Relaxed point defects in LaTiSbO6 (P312)

Each is one defect in a periodic cell, named by the atoms that it adds and removes. Nearby atoms may have rearranged, and its site needn't be the most stable one. Unless it was free, the lattice is the bulk crystal's, which may come from another functional.

O in place of one Sb atom (La8O49Sb7Ti8, charge +2, atomic moments summing to 0.9 μB), loosely relaxed in r2SCAN:
72
Lattice="0 0 -10.3734 -5.2254 -9.0507 0 -10.4508 0 0" pbc="T T T"
O -3.669 -6.07 -9.185
O -13.325 -8.912 -9.033
O -8.729 -2.795 -8.952
O -6.038 -4.426 -8.941
O -3.484 -2.87 -8.899
O -11.354 -1.795 -8.904
O -6.074 -1.576 -8.903
O -3.145 -0.142 -8.938
O -6.204 -7.341 -8.817
O -8.87 -6.379 -8.833
O -11.011 -4.644 -8.765
O -11.53 -7.579 -8.655
Ti -5.081 -5.899 -8.246
O -12.72 -7.963 -8.147
Sb -5.15 -2.975 -7.868
Ti -7.752 -1.532 -7.896
Sb -7.886 -7.686 -7.814
Sb -10.334 -3.068 -7.786
Ti -2.502 -1.62 -7.719
Ti -10.492 -6.028 -7.399
O -4.521 -4.569 -6.869
O -12.529 -8.967 -6.793
O -9.373 -1.652 -6.769
O -9.529 -4.51 -6.666
O -6.773 -2.695 -6.729
O -4.142 -1.743 -6.671
O -1.831 -0.046 -6.718
O -9.435 -7.499 -6.601
O -11.958 -2.871 -6.648
O -11.885 -6.111 -6.372
O -5.491 -6.72 -6.296
O -6.8 -6.386 -6.303
La -2.727 -4.555 -5.191
La -5.353 -0.11 -5.154
La -10.364 -0.13 -5.086
La -7.768 -4.189 -5.016
O -6.327 -1.939 -3.762
O -8.337 -0.071 -3.762
O -8.654 -8.968 -3.691
O -11.327 -7.385 -3.657
O -14.011 -6.34 -3.72
O -8.779 -6.013 -3.658
O -5.794 -4.672 -3.731
O -11.223 -4.455 -3.663
O -3.65 -2.796 -3.704
O -8.983 -2.704 -3.718
O -1.084 -1.577 -3.687
O -6.186 -7.479 -3.648
Ti -10.488 -5.958 -2.671
Ti -2.765 -1.449 -2.67
Sb -13.002 -7.617 -2.599
Sb -7.87 -7.453 -2.647
Ti -5.151 -6.144 -2.556
Sb -5.266 -3.149 -2.577
Sb -10.569 -2.928 -2.579
Ti -7.841 -1.564 -2.495
O -6.977 -3.022 -1.551
O -7.437 -9.006 -1.465
O -14.68 -7.536 -1.54
O -9.434 -7.134 -1.463
O -12.067 -6.282 -1.494
O -6.778 -6.269 -1.468
O -4.476 -4.614 -1.525
O -1.721 -2.632 -1.478
O -4.379 -1.719 -1.537
O -9.521 -1.607 -1.502
O -7.056 -0.103 -1.543
O -10.001 -4.427 -1.436
La -10.24 -9.015 -0.123
La -0.303 -0.037 -0.117
La -8.062 -4.741 -0.034
La -12.832 -4.489 -0.036

O in place of one Sb atom (La8O49Sb7Ti8, charge -2, atomic moments summing to 0.9 μB), loosely relaxed in r2SCAN:
72
Lattice="0 0 -10.3734 -5.2254 -9.0507 0 -10.4508 0 0" pbc="T T T"
La -0.292 -0.115 -10.369
La -7.841 -4.601 -10.35
La -2.576 -4.244 -10.335
La -4.997 -0.116 -10.328
O -8.819 -0.246 -9.12
O -3.591 -5.823 -9.002
O -11.55 -2.001 -8.961
O -8.159 -9.007 -8.944
O -11.073 -7.605 -8.882
O -6.001 -7.273 -8.87
O -8.862 -3.008 -8.86
O -3.772 -2.593 -8.915
O -8.642 -6.181 -8.785
O -11.172 -4.744 -8.796
O -5.993 -4.376 -8.81
O -6.327 -1.538 -8.828
Ti -8.097 -1.403 -8.055
Ti -5.001 -5.858 -7.992
Ti -10.484 -6.328 -7.843
Sb -7.626 -7.497 -7.726
Sb -10.509 -3.199 -7.744
Sb -5.335 -2.855 -7.694
Ti -2.598 -1.505 -7.706
O -13.293 -7.676 -7.185
O -9.634 -1.729 -6.764
O -9.271 -7.484 -6.653
O -4.515 -4.366 -6.701
O -1.763 -2.954 -6.702
O -4.275 -1.468 -6.707
O -1.724 -0.062 -6.734
O -13.023 -8.931 -6.567
O -14.456 -7.118 -6.571
O -6.658 -6.235 -6.601
O -9.796 -4.583 -6.591
O -6.924 -2.654 -6.593
O -11.668 -6.489 -6.355
La -10.656 -8.81 -5.277
La -13.027 -4.798 -5.271
La -7.807 -4.524 -5.315
La -10.274 -0.024 -5.202
O -3.537 -2.946 -3.764
O -0.953 -1.614 -3.777
O -3.423 0.001 -3.782
O -13.61 -9.047 -3.656
O -6.233 -7.422 -3.711
O -8.877 -6.157 -3.697
O -5.908 -4.607 -3.706
O -11.14 -4.482 -3.675
O -8.772 -2.793 -3.719
O -6.153 -1.691 -3.697
O -11.456 -7.291 -3.595
O -14.071 -6.298 -3.648
Ti -2.655 -1.522 -2.799
Sb -7.92 -7.54 -2.682
Sb -5.206 -3.093 -2.666
Sb -10.417 -2.952 -2.651
Ti -5.251 -6.107 -2.562
Sb -13.068 -7.549 -2.456
Ti -10.495 -5.964 -2.511
Ti -7.756 -1.507 -2.541
O -1.59 -2.687 -1.572
O -4.18 -1.818 -1.566
O -2.13 -0.024 -1.593
O -4.324 -7.462 -1.476
O -9.511 -7.306 -1.495
O -6.889 -6.287 -1.513
O -4.57 -4.598 -1.521
O -9.817 -4.456 -1.478
O -6.83 -2.875 -1.516
O -9.442 -1.633 -1.539
O -7.065 -0.02 -1.461
O -12.138 -6.122 -1.444

O in place of one Sb atom (La8O49Sb7Ti8, charge -4, atomic moments summing to 0.9 μB), loosely relaxed in r2SCAN:
72
Lattice="0 0 -10.3734 -5.2254 -9.0507 0 -10.4508 0 0" pbc="T T T"
La -7.838 -4.564 -10.261
La -4.992 -0.175 -10.299
La -0.244 -0.162 -10.306
O -3.97 -5.833 -9.416
O -3.773 -2.65 -8.961
O -11.579 -2.065 -8.979
O -8.856 -0.204 -8.986
O -11.046 -7.656 -8.911
O -2.944 -0.032 -8.943
O -8.652 -6.251 -8.819
O -11.203 -4.782 -8.802
O -6.043 -4.458 -8.782
O -8.882 -3.006 -8.846
O -6.344 -1.572 -8.807
O -5.973 -7.41 -8.72
O -13.578 -6.364 -8.504
Ti -10.546 -6.387 -7.794
Sb -10.495 -3.243 -7.754
Sb -5.358 -2.939 -7.768
Ti -8.061 -1.293 -7.847
Sb -7.688 -7.566 -7.736
Ti -5.044 -6.056 -7.621
Ti -2.618 -1.564 -7.624
O -4.421 -4.397 -6.802
O -9.315 -7.544 -6.661
O -1.778 -3.037 -6.724
O -9.687 -1.792 -6.729
O -4.312 -1.538 -6.741
O -1.759 -0.112 -6.705
O -6.791 -6.202 -6.632
O -9.78 -4.633 -6.617
O -6.875 -2.855 -6.576
O -11.711 -6.582 -6.383
O -7.68 -0.212 -6.414
O -4.278 -6.896 -6.21
La -10.913 -8.826 -5.377
La -15.235 -8.951 -5.326
La -13.03 -5.044 -5.334
La -7.867 -4.515 -5.277
O -8.604 -9.019 -3.79
O -3.505 -2.938 -3.798
O -11.339 -1.585 -3.812
O -6.191 -7.37 -3.675
O -5.882 -4.595 -3.672
O -11.087 -4.492 -3.691
O -8.714 -2.786 -3.699
O -6.139 -1.685 -3.671
O -13.558 -9.02 -3.573
O -11.461 -7.258 -3.552
O -8.83 -6.134 -3.634
O -14.031 -6.27 -3.519
Ti -2.611 -1.478 -2.932
Sb -5.152 -3.076 -2.661
Sb -10.388 -2.937 -2.693
Sb -7.874 -7.54 -2.648
Ti -5.242 -6.093 -2.51
Ti -10.457 -5.962 -2.497
Ti -7.716 -1.505 -2.5
Sb -13.037 -7.53 -2.357
O -1.56 -2.665 -1.62
O -4.114 -1.789 -1.602
O -2.051 -0.033 -1.607
O -9.49 -7.33 -1.49
O -6.866 -6.275 -1.453
O -4.512 -4.56 -1.5
O -9.837 -4.431 -1.464
O -6.769 -2.847 -1.479
O -9.41 -1.649 -1.529
O -14.757 -7.47 -1.401
O -12.098 -6.102 -1.365
O -7.041 -0.016 -1.388
La -2.438 -4.08 -0.026

O in place of one Sb atom (La8O49Sb7Ti8, charge -6, atomic moments summing to 0.9 μB), loosely relaxed in r2SCAN:
72
Lattice="0 0 -10.3734 -5.2254 -9.0507 0 -10.4508 0 0" pbc="T T T"
La -4.953 -0.188 -10.265
La -0.223 -0.054 -10.27
La -7.788 -4.585 -10.241
La -2.714 -4.411 -10.166
O -3.806 -6.377 -9.421
O -11.054 -7.601 -8.966
O -8.858 -0.266 -8.995
O -8.146 -9.023 -8.938
O -11.066 -4.744 -8.887
O -5.828 -4.387 -8.872
O -8.815 -3.022 -8.851
O -3.773 -2.516 -8.912
O -11.515 -1.958 -8.929
O -6.014 -7.305 -8.806
O -8.653 -6.221 -8.838
O -6.305 -1.521 -8.765
O -3.119 -5.084 -7.968
Ti -10.531 -6.349 -7.832
Ti -4.84 -5.949 -7.836
Sb -10.461 -3.213 -7.791
Ti -8.031 -1.283 -7.811
Sb -7.643 -7.502 -7.737
Sb -5.334 -2.887 -7.682
Ti -2.575 -1.513 -7.636
O -9.296 -7.521 -6.701
O -6.797 -6.133 -6.67
O -1.745 -2.974 -6.731
O -6.99 -2.776 -6.66
O -9.66 -1.78 -6.717
O -4.283 -1.478 -6.68
O -1.712 -0.045 -6.707
O -9.772 -4.605 -6.625
O -4.227 -6.924 -6.403
O -11.648 -6.617 -6.39
O -4.802 -4.29 -6.44
O -7.668 -0.155 -6.41
La -13.134 -5.053 -5.554
La -15.208 -8.885 -5.396
La -10.863 -8.785 -5.413
La -7.786 -4.512 -5.33
O -3.548 -2.981 -3.772
O -11.368 -1.643 -3.755
O -3.391 -0.053 -3.768
O -6.216 -7.433 -3.714
O -8.838 -6.212 -3.674
O -11.087 -4.557 -3.676
O -8.761 -2.84 -3.663
O -6.195 -1.758 -3.692
O -11.443 -7.339 -3.566
O -14.056 -6.351 -3.614
O -5.941 -4.642 -3.648
O -8.358 -0.025 -3.593
Ti -2.612 -1.583 -2.853
Sb -7.895 -7.617 -2.663
Sb -5.188 -3.114 -2.658
Ti -5.257 -6.152 -2.574
Sb -10.437 -3.004 -2.626
Ti -10.454 -5.987 -2.522
Ti -7.77 -1.556 -2.505
Sb -13.033 -7.574 -2.407
O -1.629 -2.82 -1.575
O -4.187 -1.825 -1.575
O -2.069 -0.094 -1.581
O -14.768 -7.516 -1.484
O -9.495 -7.387 -1.497
O -6.869 -6.357 -1.478
O -4.577 -4.633 -1.518
O -9.744 -4.507 -1.483
O -6.804 -2.891 -1.474
O -9.449 -1.683 -1.505
O -12.106 -6.153 -1.413
O -7.062 -0.06 -1.408

La in place of one O atom (La9O47Sb8Ti8, charge +1), loosely relaxed in r2SCAN:
72
Lattice="0 0 -10.3734 -5.2254 -9.0507 0 -10.4508 0 0" pbc="T T T"
La -13.033 -4.732 -10.362
La -7.922 -4.059 -10.35
La -10.904 -9.006 -10.343
La -7.511 -7.555 -10.051
O -6.41 -1.784 -9.069
O -13.381 -8.866 -8.956
O -6.157 -6.001 -8.982
O -8.944 -5.873 -9.036
O -3.346 -2.875 -8.962
O -8.989 -2.42 -9.036
O -3.664 -0.094 -8.999
O -11.37 -7.095 -8.874
O -11.186 -4.215 -8.906
O -1.009 -1.119 -8.792
O -13.986 -6.126 -8.711
Sb -5.254 -3.202 -7.999
Ti -2.857 -1.428 -7.962
Ti -10.386 -5.737 -7.89
Sb -10.55 -2.681 -7.837
Sb -12.938 -7.43 -7.676
Ti -7.72 -1.438 -7.694
Ti -5.086 -6.034 -7.486
Sb -7.809 -7.431 -7.195
O -4.435 -1.803 -6.87
O -9.821 -4.203 -6.773
O -7.003 -2.871 -6.77
O -12.168 -9.001 -6.72
O -14.711 -7.588 -6.743
O -1.648 -2.528 -6.676
O -9.434 -1.46 -6.745
O -12.064 -6.046 -6.631
O -9.529 -6.89 -6.488
O -4.45 -4.594 -6.53
O -6.625 -6.233 -6.193
O -2.518 -0.068 -6.234
La -7.952 -4.485 -5.239
La -12.928 -4.313 -5.238
La -0.221 -0.195 -5.196
La -4.973 -0.047 -5.25
O -8.827 -6.344 -3.769
O -8.872 -2.872 -3.771
O -6.174 -1.649 -3.752
O -8.622 -0.036 -3.759
O -6.047 -7.38 -3.713
O -13.967 -6.116 -3.684
O -5.881 -4.486 -3.69
O -11.379 -7.557 -3.648
O -11.081 -4.717 -3.65
O -3.537 -2.783 -3.635
O -11.439 -1.866 -3.641
O -3.143 -0.108 -3.626
Ti -7.843 -1.557 -2.847
Sb -13.11 -7.57 -2.686
Sb -7.718 -7.57 -2.749
Ti -5.172 -5.951 -2.655
Ti -10.399 -6.224 -2.576
Sb -10.464 -3.196 -2.579
Sb -5.181 -2.98 -2.598
Ti -2.572 -1.552 -2.394
O -6.887 -6.173 -1.582
O -6.837 -2.766 -1.589
O -6.943 -9.037 -1.505
O -9.309 -7.481 -1.462
O -4.234 -7.293 -1.492
O -11.979 -6.464 -1.453
O -9.733 -4.687 -1.5
O -4.568 -4.493 -1.472
O -9.325 -2.014 -1.496
O -4.24 -1.625 -1.464
O -7.495 -0.109 -1.524
O -12.047 -2.922 -1.413
La -9.777 -0.292 -0.117

La in place of one O atom (La9O47Sb8Ti8, charge +5), loosely relaxed in r2SCAN:
72
Lattice="0 0 -10.3734 -5.2254 -9.0507 0 -10.4508 0 0" pbc="T T T"
La -7.177 -7.393 -10.185
O -8.911 -2.425 -8.975
O -6.271 -1.817 -9.032
O -13.354 -8.963 -8.947
O -11.423 -7.085 -8.885
O -3.764 -6.296 -8.857
O -11.043 -4.274 -8.927
O -3.532 -2.923 -8.911
O -8.553 -8.878 -8.833
O -5.964 -4.732 -8.848
O -0.974 -1.316 -8.808
O -8.76 -6.216 -8.744
Sb -5.26 -3.078 -7.941
Ti -2.689 -1.529 -7.862
Ti -10.568 -5.736 -7.78
Sb -10.445 -2.761 -7.78
Sb -13.012 -7.453 -7.729
Ti -7.733 -1.397 -7.646
Ti -5.104 -5.944 -7.519
Sb -8.293 -7.575 -7.343
O -6.807 -6.466 -6.811
O -12.213 -5.913 -6.783
O -6.878 -2.867 -6.782
O -4.346 -1.715 -6.849
O -12.244 -8.964 -6.683
O -14.705 -7.457 -6.685
O -9.741 -4.308 -6.741
O -1.628 -2.643 -6.691
O -9.387 -1.509 -6.672
O -4.588 -4.479 -6.605
O -2.349 -0.061 -6.46
O -9.841 -7.114 -6.403
La -7.767 -4.517 -5.197
La -0.198 -0.094 -5.157
La -2.576 -4.329 -5.104
La -5.097 -0.192 -5.094
O -6.133 -7.204 -3.838
O -8.881 -6.255 -3.77
O -8.871 -3.011 -3.753
O -13.939 -6.212 -3.69
O -5.76 -4.467 -3.732
O -3.562 -2.668 -3.669
O -6.249 -1.76 -3.747
O -8.641 -0.115 -3.699
O -3.054 -0.047 -3.728
O -11.379 -7.641 -3.562
O -11.218 -4.766 -3.602
O -11.408 -1.841 -3.635
Sb -7.756 -7.497 -2.809
Ti -7.88 -1.654 -2.826
Ti -5.107 -5.954 -2.687
Sb -13.122 -7.657 -2.628
Ti -10.446 -6.237 -2.55
Sb -10.511 -3.242 -2.6
Sb -5.146 -2.975 -2.557
Ti -2.547 -1.49 -2.426
O -6.876 -6.09 -1.615
O -6.942 -8.947 -1.513
O -4.322 -7.362 -1.511
O -9.875 -4.729 -1.45
O -4.456 -4.508 -1.526
O -6.801 -2.806 -1.55
O -9.301 -2.158 -1.463
O -4.238 -1.546 -1.491
O -7.503 -0.192 -1.461
O -9.228 -7.434 -1.411
O -12.012 -6.556 -1.385
O -12.088 -2.878 -1.429
La -9.734 -0.431 -0.15
La -10.829 -8.967 -0.035
La -12.997 -4.729 -0.032
La -8.015 -4 -0.035

La in place of one O atom (La9O47Sb8Ti8, charge +2, atomic moments summing to 0.8 μB), loosely relaxed in r2SCAN:
72
Lattice="0 0 -10.3734 -5.2254 -9.0507 0 -10.4508 0 0" pbc="T T T"
La -13.091 -4.732 -10.366
La -7.897 -3.988 -10.346
La -5.622 -0.018 -10.345
La -7.472 -7.428 -10.087
O -8.961 -5.914 -9.065
O -6.407 -1.917 -9.083
O -13.365 -8.968 -8.957
O -9.017 -2.439 -9.011
O -3.568 -0.032 -8.993
O -11.408 -7.149 -8.893
O -6.199 -5.474 -8.891
O -11.218 -4.258 -8.922
O -3.461 -2.865 -8.929
O -3.644 -6.249 -8.776
O -1.015 -1.192 -8.783
Ti -10.421 -5.786 -7.939
Sb -5.238 -3.102 -7.897
Ti -2.823 -1.381 -7.94
Sb -10.575 -2.746 -7.825
Sb -12.982 -7.48 -7.701
Ti -7.777 -1.467 -7.667
Ti -5.133 -6.017 -7.489
Sb -7.764 -7.403 -7.221
O -14.748 -7.617 -6.756
O -9.852 -4.268 -6.781
O -6.968 -2.92 -6.775
O -4.43 -1.693 -6.831
O -12.215 -9.042 -6.715
O -12.11 -6.083 -6.671
O -1.68 -2.577 -6.677
O -9.432 -1.547 -6.701
O -4.464 -4.551 -6.63
O -9.505 -6.929 -6.549
O -2.454 -0.063 -6.316
O -6.619 -6.238 -6.138
La -10.214 -9.016 -5.226
La -8.002 -4.509 -5.218
La -12.876 -4.355 -5.205
La -0.201 -0.186 -5.169
O -8.853 -6.381 -3.78
O -8.847 -2.869 -3.753
O -6.159 -1.626 -3.766
O -6.041 -7.384 -3.706
O -13.963 -6.122 -3.689
O -5.865 -4.473 -3.726
O -3.096 -0.123 -3.668
O -8.616 -0.029 -3.733
O -11.389 -7.54 -3.618
O -11.05 -4.715 -3.648
O -3.501 -2.797 -3.643
O -11.4 -1.861 -3.615
Sb -7.722 -7.583 -2.764
Ti -7.819 -1.547 -2.846
Sb -13.115 -7.562 -2.656
Ti -5.171 -5.937 -2.685
Sb -10.443 -3.202 -2.558
Sb -5.159 -2.969 -2.633
Ti -10.396 -6.222 -2.528
Ti -2.546 -1.557 -2.397
O -6.894 -6.145 -1.621
O -6.795 -2.735 -1.598
O -6.951 -9.023 -1.488
O -9.299 -7.499 -1.454
O -4.253 -7.282 -1.48
O -9.715 -4.697 -1.49
O -4.564 -4.485 -1.5
O -9.285 -2.037 -1.468
O -4.22 -1.618 -1.484
O -7.474 -0.097 -1.498
O -11.993 -6.43 -1.44
O -12.036 -2.923 -1.401
La -9.787 -0.329 -0.133

La in place of one O atom (La9O47Sb8Ti8, charge +4, atomic moments summing to 0.7 μB), loosely relaxed in r2SCAN:
72
Lattice="0 0 -10.3734 -5.2254 -9.0507 0 -10.4508 0 0" pbc="T T T"
La -10.845 -8.996 -10.364
La -13.028 -4.763 -10.37
La -8.003 -4.022 -10.372
La -7.329 -7.515 -10.223
O -11.055 -4.284 -8.958
O -8.932 -2.415 -8.983
O -6.293 -1.858 -9.028
O -13.339 -8.96 -8.942
O -8.677 -8.952 -8.864
O -11.457 -7.061 -8.92
O -3.561 -2.927 -8.913
O -3.773 -6.28 -8.808
O -8.776 -6.112 -8.842
O -5.997 -4.755 -8.77
O -1.007 -1.296 -8.837
Sb -5.26 -3.092 -7.912
Ti -2.747 -1.46 -7.896
Ti -10.487 -5.782 -7.823
Sb -10.494 -2.765 -7.817
Sb -13.016 -7.438 -7.715
Ti -7.751 -1.408 -7.644
Sb -8.017 -7.471 -7.376
Ti -5.138 -5.944 -7.435
O -9.783 -4.298 -6.76
O -6.883 -2.859 -6.764
O -4.36 -1.728 -6.823
O -12.246 -8.969 -6.69
O -14.726 -7.487 -6.673
O -12.149 -5.972 -6.741
O -1.649 -2.628 -6.716
O -9.405 -1.53 -6.689
O -4.518 -4.477 -6.599
O -9.673 -7.105 -6.532
O -2.346 -0.065 -6.455
O -6.773 -6.263 -6.441
La -7.853 -4.456 -5.181
La -5.052 -0.114 -5.165
La -2.491 -4.312 -5.136
La -0.203 -0.154 -5.146
O -6.072 -7.281 -3.808
O -8.869 -6.298 -3.793
O -13.937 -6.171 -3.686
O -5.814 -4.477 -3.722
O -8.894 -2.938 -3.73
O -3.57 -2.716 -3.676
O -11.437 -1.904 -3.652
O -6.242 -1.717 -3.748
O -8.646 -0.09 -3.693
O -3.057 -0.083 -3.749
O -11.385 -7.617 -3.596
O -11.154 -4.764 -3.613
Sb -7.73 -7.532 -2.842
Ti -7.867 -1.619 -2.801
Ti -5.122 -5.948 -2.681
Sb -13.118 -7.625 -2.644
Ti -10.425 -6.249 -2.562
Sb -10.505 -3.241 -2.563
Sb -5.169 -2.978 -2.58
Ti -2.565 -1.534 -2.437
O -6.924 -9.012 -1.571
O -6.879 -6.133 -1.633
O -6.815 -2.802 -1.554
O -9.242 -7.491 -1.455
O -4.287 -7.332 -1.496
O -9.824 -4.741 -1.462
O -4.489 -4.501 -1.517
O -4.247 -1.563 -1.502
O -7.498 -0.161 -1.46
O -11.993 -6.532 -1.408
O -12.102 -2.919 -1.423
O -9.319 -2.126 -1.438
La -9.733 -0.383 -0.136

La in place of one Sb atom (La9O48Sb7Ti8, charge -2), loosely relaxed in r2SCAN:
72
Lattice="0 0 -10.3734 -5.2254 -9.0507 0 -10.4508 0 0" pbc="T T T"
La -2.631 -4.523 -10.352
La -10.444 -9.036 -10.347
La -7.837 -4.535 -10.337
La -10.448 -0.018 -10.347
O -11.128 -7.215 -9.015
O -3.875 -6.025 -9.022
O -8.518 -0.342 -9.023
O -6.202 -7.401 -8.866
O -8.704 -6.156 -8.864
O -11.162 -4.51 -8.86
O -6 -4.452 -8.865
O -8.817 -2.972 -8.867
O -3.581 -2.819 -8.879
O -6.157 -1.66 -8.857
O -0.991 -1.695 -8.882
O -3.261 -0.015 -8.885
La -13.074 -7.544 -7.791
Sb -7.837 -7.538 -7.78
Ti -10.401 -6.013 -7.775
Ti -5.282 -5.998 -7.781
Sb -10.447 -3.026 -7.784
Sb -5.231 -3.018 -7.777
Ti -7.841 -1.57 -7.783
Ti -2.612 -1.51 -7.779
O -9.474 -7.415 -6.696
O -6.979 -6.148 -6.699
O -9.688 -4.465 -6.693
O -4.517 -4.501 -6.698
O -6.858 -2.964 -6.691
O -1.646 -2.825 -6.68
O -9.517 -1.675 -6.699
O -4.233 -1.687 -6.676
O -1.951 -0.013 -6.683
O -4.558 -7.21 -6.548
O -11.806 -6.053 -6.535
O -7.174 -0.334 -6.543
La -5.221 -9.042 -5.214
La -13.043 -4.532 -5.212
La -7.846 -4.52 -5.224
La -5.253 -0.009 -5.215
O -11.419 -7.363 -3.68
O -6.2 -7.358 -3.691
O -8.828 -6.221 -3.681
O -3.586 -6.208 -3.683
O -11.104 -4.53 -3.69
O -5.874 -4.538 -3.686
O -8.818 -2.813 -3.684
O -3.583 -2.831 -3.69
O -6.206 -1.694 -3.687
O -0.992 -1.692 -3.693
O -8.498 -0.002 -3.685
O -3.276 -0.013 -3.692
Sb -13.063 -7.541 -2.592
Sb -7.84 -7.549 -2.598
Ti -10.451 -6.033 -2.59
Ti -5.226 -6.038 -2.597
Sb -10.457 -3.015 -2.594
Sb -5.223 -3.02 -2.594
Ti -7.838 -1.509 -2.592
Ti -2.618 -1.512 -2.598
O -9.476 -7.356 -1.5
O -4.258 -7.371 -1.505
O -12.088 -6.21 -1.5
O -6.845 -6.233 -1.505
O -9.807 -4.533 -1.502
O -4.574 -4.535 -1.5
O -6.866 -2.825 -1.507
O -1.645 -2.824 -1.498
O -9.471 -1.692 -1.501
O -4.238 -1.696 -1.497
O -7.17 -0.005 -1.505
O -1.96 -0.015 -1.503

La in place of one Sb atom (La9O48Sb7Ti8, charge -1, atomic moments summing to 0.9 μB), loosely relaxed in r2SCAN:
72
Lattice="0 0 -10.3734 -5.2254 -9.0507 0 -10.4508 0 0" pbc="T T T"
O -8.881 -0.421 -9.09
O -8.067 -9.034 -8.953
O -10.944 -7.56 -9.017
O -11.585 -2.04 -8.962
O -3.844 -5.536 -8.911
O -3.773 -2.517 -8.923
O -8.546 -6.202 -8.785
O -11.277 -4.825 -8.811
O -5.943 -4.377 -8.76
O -8.905 -3.139 -8.829
O -6.347 -1.535 -8.822
O -5.866 -7.336 -8.665
La -13.159 -7.516 -8.425
Ti -8.099 -1.561 -7.857
Ti -10.328 -6.313 -7.776
Sb -10.575 -3.282 -7.784
Sb -7.588 -7.547 -7.719
Sb -5.304 -2.791 -7.701
Ti -2.577 -1.51 -7.605
Ti -5.162 -5.807 -7.465
O -9.255 -7.529 -6.67
O -1.819 -3.027 -6.719
O -6.954 -2.812 -6.665
O -9.685 -1.89 -6.701
O -4.294 -1.405 -6.698
O -7.71 -0.155 -6.654
O -1.69 -0.083 -6.679
O -11.735 -6.658 -6.587
O -9.862 -4.687 -6.628
O -4.563 -4.231 -6.551
O -4.074 -6.861 -6.465
O -6.813 -6.156 -6.54
La -15.26 -8.976 -5.297
La -10.876 -8.807 -5.319
La -12.957 -4.976 -5.271
La -7.949 -4.452 -5.195
O -3.516 -3.006 -3.783
O -0.922 -1.541 -3.806
O -3.463 -0.01 -3.8
O -13.498 -8.994 -3.651
O -6.211 -7.457 -3.671
O -8.865 -6.142 -3.674
O -5.977 -4.645 -3.655
O -11.077 -4.431 -3.701
O -8.737 -2.703 -3.71
O -6.14 -1.696 -3.694
O -11.512 -7.137 -3.641
O -3.656 -6.289 -3.583
Ti -2.647 -1.521 -2.939
Sb -7.937 -7.564 -2.702
Sb -5.201 -3.124 -2.693
Sb -10.392 -2.881 -2.68
Ti -5.285 -6.143 -2.51
Ti -10.484 -5.917 -2.477
Ti -7.713 -1.458 -2.475
Sb -13.048 -7.498 -2.41
O -1.547 -2.618 -1.591
O -4.122 -1.908 -1.577
O -2.227 -0.055 -1.582
O -9.55 -7.314 -1.527
O -6.909 -6.362 -1.457
O -4.613 -4.608 -1.49
O -9.783 -4.4 -1.502
O -6.805 -2.836 -1.498
O -9.422 -1.569 -1.542
O -12.241 -9.01 -1.409
O -14.729 -7.458 -1.372
O -12.139 -6.061 -1.386
La -7.816 -4.581 -0.001
La -2.632 -4.039 -0.045
La -4.83 -0.208 -0.005
La -0.41 -0.167 -0.007

Ti in place of one O atom (La8O47Sb8Ti9, charge +2, atomic moments summing to 1.7 μB), loosely relaxed in r2SCAN:
72
Lattice="0 0 -10.3734 -5.2254 -9.0507 0 -10.4508 0 0" pbc="T T T"
La -5.347 -0.088 -10.37
O -11.419 -7.286 -8.968
O -3.766 -6.275 -9.004
O -8.835 -6.089 -9.01
O -6.352 -1.818 -8.954
O -13.71 -9.039 -8.899
O -5.951 -4.721 -8.948
O -10.985 -4.447 -8.898
O -3.661 -2.96 -8.889
O -9.009 -2.574 -8.893
O -3.444 -0.13 -8.901
O -1.128 -1.736 -8.836
Sb -7.739 -7.578 -8.053
Sb -13.033 -7.517 -7.87
Ti -10.351 -6.027 -7.87
Sb -5.314 -3.076 -7.871
Sb -10.53 -2.965 -7.656
Ti -7.871 -1.471 -7.672
Ti -2.767 -1.496 -7.734
Ti -5.273 -6.037 -7.488
O -12.316 -9.033 -6.753
O -9.352 -7.3 -6.827
O -12.117 -6.155 -6.802
O -6.983 -2.969 -6.794
O -14.669 -7.411 -6.725
O -9.794 -4.511 -6.674
O -4.599 -4.515 -6.683
O -4.412 -1.735 -6.715
O -2.106 -0.099 -6.657
O -1.733 -2.874 -6.627
O -9.519 -1.616 -6.608
O -6.76 -6.304 -6.485
La -5.407 -8.979 -5.179
La -10.282 -8.945 -5.249
La -13.024 -4.566 -5.193
La -7.895 -4.638 -5.185
O -11.476 -7.419 -3.651
O -3.626 -6.274 -3.673
O -11.103 -4.584 -3.733
O -5.828 -4.454 -3.677
O -8.741 -2.886 -3.745
O -11.368 -1.683 -3.709
O -6.092 -1.611 -3.68
O -8.416 -9.005 -3.614
O -6.275 -7.274 -3.605
O -8.822 -6.21 -3.552
O -3.459 -2.87 -3.591
O -8.642 -0.04 -3.606
Ti -5.241 -5.976 -2.695
Sb -10.406 -3.071 -2.702
Ti -7.747 -1.536 -2.726
Ti -10.525 -6.124 -2.565
Sb -5.134 -2.973 -2.552
Ti -2.549 -1.437 -2.579
Sb -13.138 -7.587 -2.533
Sb -7.84 -7.498 -2.405
O -12.17 -6.232 -1.478
O -9.987 -4.583 -1.466
O -6.771 -2.793 -1.503
O -9.264 -1.991 -1.472
O -4.131 -1.675 -1.455
O -7.289 -0.058 -1.47
O -7.083 -9.009 -1.413
O -9.536 -7.394 -1.425
O -4.349 -7.359 -1.36
O -4.515 -4.533 -1.377
O -11.893 -2.624 -1.44
O -6.813 -6.113 -1.308
La -10.302 -0.542 -0.057
Ti -5.129 -5.974 -0.033
La -12.73 -4.273 -0.014
La -8.147 -4.178 -0.01
